Relaxed crystal structures

MgGaCl3 (R-3), relaxed in r2SCAN+rVV10:
{"group": "R-3", "cell": {"a": 6.383, "c": 21.691}, "sites": [["Ga", "6c", 0, 0, 0.3658], ["Mg", "6c", 0, 0, 0.1664], ["Cl", "18f", 0.3335, 0.0236, 0.2319]]}

GaCl (Cmcm), relaxed in r2SCAN+rVV10:
{"group": "Cmcm", "cell": {"a": 4.204, "b": 10.996, "c": 4.093}, "sites": [["Ga", "4c", 0, 0.3921, 0.25], ["Cl", "4c", 0, 0.1549, 0.25]]}

MgInCl3 (R-3), relaxed in r2SCAN+rVV10:
{"group": "R-3", "cell": {"a": 6.414, "c": 23.045}, "sites": [["In", "6c", 0, 0, 0.365], ["Mg", "6c", 0, 0, 0.1666], ["Cl", "18f", 0.3338, 0.0281, 0.2281]]}

TlMgCl3 (R-3), relaxed in r2SCAN+rVV10:
{"group": "R-3", "cell": {"a": 6.583, "c": 21.692}, "sites": [["Tl", "6c", 0, 0, 0.355], ["Mg", "6c", 0, 0, 0.1653], ["Cl", "18f", 0.3316, 0.0433, 0.2325]]}
